Relaxed structures: amorphous Sn70Ga18Hf12 oxide

A learned potential made each cell by melting and quenching, and DFT then relaxed it at 0 K.

A cell of the glass, with its volume free (Ga6Hf4O65Sn24), relaxed in r2SCAN+rVV10:
99
Lattice="10.7367 0 0 0 10.7367 0 0 0 10.7367" pbc="T T T"
Ga 8.69 9.48 0.131
Ga 9.574 1.572 0.236
Sn 0.388 4.197 0.288
O 4.45 7.854 0.353
O 4.737 2.229 0.83
Sn 8.056 6.131 0.788
O 7.867 2.07 0.924
Sn 0.388 7.667 0.89
O 1.867 6.247 0.99
O 6.772 4.573 1.09
O 0.27 2.244 1.246
Ga 5.843 8.631 1.207
O 9.479 4.771 1.347
O 9.091 7.767 1.309
O 9.08 10.572 1.551
O 2.628 0.901 1.717
O 4.119 5.21 1.87
O 6.592 7.072 1.9
O 5.964 10.303 2.032
O 0.409 9.129 2.39
Sn 7.651 0.772 2.465
O 1.118 4.272 2.485
Sn 4.502 1.132 2.58
Hf 5.993 5.298 2.926
O 0.267 6.72 2.919
O 3.049 7.928 2.852
Sn 1.45 2.293 3.025
Sn 2.519 6.006 2.961
Ga 10.09 5.072 3.06
O 6.197 1.778 3.371
Sn 2.099 9.542 3.425
O 8.066 5.317 3.512
O 3.447 2.527 3.675
Ga 10.294 8.264 3.925
O 3.909 10.406 3.931
O 1.121 0.497 3.96
O 8.698 1.643 3.953
O 4.838 6.294 4.151
O 5.959 3.921 4.476
O 0.378 2.75 4.712
O 2.61 4.944 4.668
O 9.444 9.927 4.752
O 10.365 5.197 4.865
O 1.15 8.55 4.946
O 8.896 7.548 4.987
Sn 10.233 0.995 5.266
Hf 7.12 2.198 5.282
O 6.129 8.428 5.286
O 6.736 0.096 5.372
Sn 4.202 3.632 5.389
Sn 8.513 5.608 5.489
Sn 4.824 9.978 5.704
Sn 7.926 9.173 5.807
Sn 5.093 6.841 6.022
O 3.666 8.263 6.006
O 8.171 3.733 6.079
Hf 1.052 4.457 6.059
O 2.578 3.069 6.325
O 5.486 2.271 6.504
O 6.99 6.183 6.595
O 3.584 0.476 6.741
O 8.745 1.471 6.695
Sn 1.802 7.958 6.741
O 0.546 0.309 6.934
O 4.661 5.043 6.862
O 1.628 6.064 6.961
O 9.579 5.363 7.379
Sn 1.972 1.623 7.524
O 0.392 3.089 7.453
O 10.721 8.293 7.548
O 8.153 8.544 7.699
O 5.68 9.923 7.655
Sn 9.13 3.205 7.866
O 2.28 9.32 8.12
Sn 5.011 1.014 8.192
O 5.391 7.271 8.204
Sn 6.199 5.377 8.325
Sn 9.575 6.953 8.569
O 3.556 2.312 8.73
Ga 6.566 8.624 8.664
O 7.404 3.845 8.821
Hf 0.347 9.949 8.869
O 2.89 6.808 9.245
O 1.39 0.983 9.407
O 6.48 1.455 9.369
O 7.751 6.461 9.534
O 9.495 0.195 9.751
O 9.825 3.099 9.809
O 5.077 4.593 9.804
O 9.893 8.504 9.846
Sn 3.263 8.729 9.774
O 4.009 10.647 9.908
O 10.608 6.055 10.133
O 6.943 9.073 10.423
Sn 2.959 1.652 10.557
Sn 6.402 3.019 10.569
O 2.309 3.758 10.6
O 1.438 9.1 10.577
Sn 3.51 5.57 10.659

A cell of the glass, with its volume free (Ga6Hf4O65Sn24), relaxed in r2SCAN+rVV10:
99
Lattice="10.5903 0 0 0 10.5903 0 0 0 10.5903" pbc="T T T"
O 5.215 1.268 0.192
O 0.603 4.117 0.189
Sn 6.947 5.143 0.802
O 2.648 1.278 0.85
O 7.888 1.765 0.896
O 3.531 3.9 0.899
O 0.148 1.737 1.001
O 4.235 8.837 0.981
O 1.17 9.613 1.007
O 2.484 6.233 1.268
Sn 9.497 3.251 1.393
O 6.763 9.442 1.357
O 8.46 7.342 1.495
Sn 4.297 2.157 1.737
Sn 2.399 8.209 1.817
O 5.662 6.224 1.893
Sn 7.428 0.459 2.328
Hf 1.341 0.64 2.288
O 7.933 4.355 2.253
Sn 5.69 8.157 2.425
Sn 3.916 5.249 2.542
O 9.426 10.259 2.53
O 0.6 7.393 2.561
O 5.327 3.651 2.722
O 5.398 0.813 2.912
O 10.443 4.129 2.86
Sn 9.371 8.242 3.035
O 2.646 9.85 3.136
O 3.685 7.295 3.151
O 2.968 1.825 3.304
O 8.303 2.081 3.362
O 2.413 4.44 3.555
Ga 6.983 3.406 3.66
Sn 0.739 5.608 3.752
O 0.506 1.558 3.894
O 7.42 7.793 3.919
O 5.178 8.903 4.261
O 7.61 10.451 4.315
Sn 4.133 0.133 4.44
O 9.683 6.595 4.485
Sn 9.457 0.716 4.6
O 4.502 5.645 4.708
O 10.318 9.383 4.718
Hf 1.927 2.764 4.881
O 7.004 4.716 4.99
O 5.879 2.56 5.145
O 1.659 7.012 5.088
Hf 3.727 7.488 5.311
O 0.709 4.363 5.46
Sn 7.948 6.308 5.503
Hf 6.896 9.08 5.636
O 3.28 1.404 5.769
O 3.129 9.403 5.849
O 8.866 2.032 6.049
Sn 5.103 4.236 5.992
O 5.558 0.021 6.06
Sn 0.096 7.991 6.145
O 3.094 3.875 6.329
O 5.99 7.321 6.347
O 8.617 8.013 6.322
O 0.877 1.517 6.412
Sn 6.919 1.45 6.53
O 8.011 10.322 6.842
Sn 2.312 0.223 7.11
Sn 1.678 5.16 7.078
O 3.097 6.784 7.121
O 7.9 5.581 7.423
O 0.096 6.385 7.383
O 0.844 9.347 7.492
Ga 10.108 2.004 7.627
O 5.214 5.052 7.782
O 6.282 2.655 7.919
O 0.067 3.762 8.067
Sn 6.251 6.837 8.383
O 8.727 1.394 8.739
Sn 9.321 5.121 8.742
O 4.862 8.425 8.666
Ga 8.253 10.064 8.677
O 0.831 1.033 8.947
O 3.122 2.729 8.949
Ga 3.389 7.238 8.926
O 7.615 8.292 8.887
O 2.348 5.333 9.042
O 3.022 10.278 8.96
O 6.543 0.14 9.124
Sn 4.188 4.305 9.487
Sn 1.007 9.625 9.581
Sn 7.007 2.103 9.724
O 9.624 9.389 9.823
O 4.737 6.233 9.868
O 7.525 6.158 9.864
O 1.929 7.827 9.895
O 10.129 6.447 10.011
Sn 4.853 10.013 9.968
Sn 1.583 2.476 10.19
O 8.546 3.847 10.187
Ga 8.748 7.754 10.325
O 5.93 3.744 10.398
Ga 1.254 5.876 10.521

A cell of the glass, with its volume free (Ga6Hf4O65Sn24), relaxed in r2SCAN+rVV10:
99
Lattice="10.6788 0 0 0 10.6788 0 0 0 10.6788" pbc="T T T"
O 6.298 0.736 0.08
O 6.838 3.35 0.069
Hf 0.395 8.424 0.191
Hf 8.343 4.726 0.328
Sn 5.979 7.729 0.455
Sn 5.176 2.438 0.722
Sn 7.946 10.263 0.676
O 10.311 4.193 0.825
O 0.869 1.454 0.9
O 6.85 6.032 0.906
O 2.059 8.88 1.009
Sn 3.411 10.202 1.041
O 4.31 6.714 1.338
O 9.699 9.364 1.283
O 9.831 6.847 1.453
O 2.485 4.663 1.632
O 8.429 1.2 1.681
O 3.843 1.32 1.696
Sn 0.72 5.587 1.884
O 7.138 8.719 1.876
O 5.058 3.831 2.237
O 7.981 4.528 2.41
Ga 6.237 5.227 2.471
Ga 0.615 1.642 2.682
O 4.111 9.073 2.833
O 1.595 7.078 2.913
Sn 8.947 8.189 2.854
O 6.134 0.632 2.975
Ga 3.387 3.787 3.152
Sn 3.537 7.119 3.152
O 0.725 0.043 3.518
O 9.743 2.277 3.532
O 1.975 2.636 3.509
Sn 7.975 1.089 3.603
O 5.578 6.529 3.617
O 10.54 5.201 3.773
O 8.644 9.866 3.926
Sn 8.948 3.984 4.049
O 3.28 5.355 4.232
Sn 4.932 10.411 4.194
O 8.266 6.816 4.253
O 7.283 2.894 4.403
O 10.472 8.34 4.467
O 4.293 2.793 4.651
O 3.176 10.626 4.97
O 6.099 8.995 5.106
Hf 10.439 10.377 5.141
Sn 2.601 1.808 5.309
Sn 10.413 6.584 5.263
Sn 6.471 6.951 5.387
O 8.63 0.71 5.729
O 0.627 1.602 5.709
O 5.879 0.929 5.785
Sn 5.928 3 5.904
O 9.603 4.013 5.954
O 6.923 5.046 5.977
Ga 3.203 5.237 6.121
O 4.397 6.764 6.191
O 2.142 3.685 6.289
O 1.393 6.342 6.356
Hf 7.171 10.18 6.476
O 9.07 6.601 6.793
O 0.727 9.925 6.928
Sn 0.44 3.065 7.101
O 4.574 3.999 7.059
O 6.613 7.853 7.309
O 2.884 1.36 7.361
O 8.873 9.371 7.414
O 7.326 2.985 7.513
Sn 8.425 4.715 7.47
O 4.362 9.644 7.758
Sn 4.416 7.658 7.956
O 10.483 4.747 8.163
Sn 2.31 10.141 8.163
O 6.738 0.172 8.266
O 10.355 1.656 8.271
Sn 1.091 6.35 8.399
Sn 8.364 7.679 8.433
O 2.431 8.031 8.404
Ga 10.03 10.504 8.352
Sn 3.496 3.017 8.475
O 2.89 5.404 8.492
O 1.575 3.12 9.048
O 5.137 1.972 9.075
O 10.268 7.516 9.14
Ga 5.091 0.022 9.228
O 7.985 5.764 9.152
Sn 7.367 1.91 9.256
O 0.671 9.949 9.539
O 8.93 3.264 9.616
O 4.966 6.7 9.586
O 3.215 0.299 9.801
O 8.846 0.508 9.779
O 7.505 8.574 10.006
Sn 0.038 2.493 10.198
O 4.033 3.783 10.314
Sn 3.361 5.622 10.585
O 1.447 6.419 10.575
O 4.865 9.282 10.627

A cell of the glass, with its volume free (Ga6Hf4O63Sn23), relaxed in r2SCAN+rVV10:
96
Lattice="10.5747 0 0 0 10.5747 0 0 0 10.5747" pbc="T T T"
Hf 3.038 0.038 0.425
Hf 2.118 7.191 0.402
O 8.314 3.113 0.722
Sn 7.004 4.518 0.825
O 0.911 5.429 0.756
O 3.249 8.747 0.902
Sn 9.691 6.797 1.057
Ga 7.625 9.436 1.065
O 5.842 8.674 1.169
O 9.219 0.043 1.349
O 2.068 2.825 1.432
O 5.346 3.5 1.442
Ga 5.372 6.926 1.532
O 4.618 0.65 1.676
O 3.616 6.243 1.682
Sn 3.43 4.255 1.846
O 0.843 7.826 1.885
O 1.77 0.229 2.008
O 8.43 8.001 2.161
O 6.673 5.808 2.311
O 9.418 5.685 2.722
O 7.06 10.517 2.752
Sn 5.571 2.008 2.873
Sn 5.198 9.635 2.883
O 10.357 1.996 3.091
Sn 1.456 9.209 3.236
Sn 8.947 0.617 3.304
Sn 1.727 1.911 3.341
O 7.423 2.594 3.274
O 3.815 2.913 3.387
O 1.964 4.614 3.47
O 5.733 7.783 3.596
O 3.44 8.728 3.557
Hf 7.739 6.892 3.775
O 10.165 9.681 3.959
Sn 0.341 5.629 4.112
O 5.017 0.628 4.325
O 2.088 0.218 4.509
O 1.145 7.602 4.538
O 4.279 5.449 4.679
O 7.242 5.117 4.764
O 10.163 3.891 4.906
Sn 8.21 3.379 4.977
Sn 4.143 7.5 4.976
O 9.368 6.57 5.069
O 7.9 8.642 5.06
O 8.578 1.316 5.198
Ga 2.907 4.269 5.183
O 2.431 2.504 5.455
Sn 10.037 8.356 5.559
Sn 3.571 0.71 5.835
O 1.419 5.201 5.996
O 5.843 7.022 6.013
Sn 5.741 5.047 6.154
O 4.691 9.391 6.203
O 6.507 3.162 6.283
O 3.06 7.383 6.627
Sn 6.699 8.729 6.669
Ga 0.235 3.771 6.777
O 9.832 9.815 6.853
O 8.929 3.473 7.005
O 3.943 4.485 7.048
Hf 8.973 1.037 7.116
O 0.325 1.868 7.13
O 0.309 7.576 7.337
O 2.416 10.295 7.264
O 4.551 1.607 7.407
O 7.113 10.543 7.407
Ga 1.707 6.346 7.56
O 8.19 7.695 7.692
Ga 7.311 3.53 8.025
O 6.728 5.268 7.987
Sn 3.67 8.785 8.052
O 1.044 4.581 8.363
O 5.641 8.167 8.41
Sn 1.166 0.792 8.562
Sn 3.944 3.273 8.615
O 7.97 1.933 8.684
Sn 9.748 8.614 8.715
Sn 5.971 0.819 8.858
O 9.707 0.076 9.044
O 2.683 7.256 9.031
Sn 7.044 6.904 9.229
O 5.788 2.9 9.279
O 2.589 1.993 9.408
O 4.362 10.281 9.369
O 1.614 9.898 9.767
O 0.076 2.197 9.936
O 0.154 7.503 10.045
O 8.198 8.396 10.131
O 3.203 4.413 10.184
Sn 1.232 3.757 10.28
O 8.39 5.728 10.398
O 7.045 0.383 10.5
Sn 8.861 1.411 10.502
O 5.755 5.965 10.47
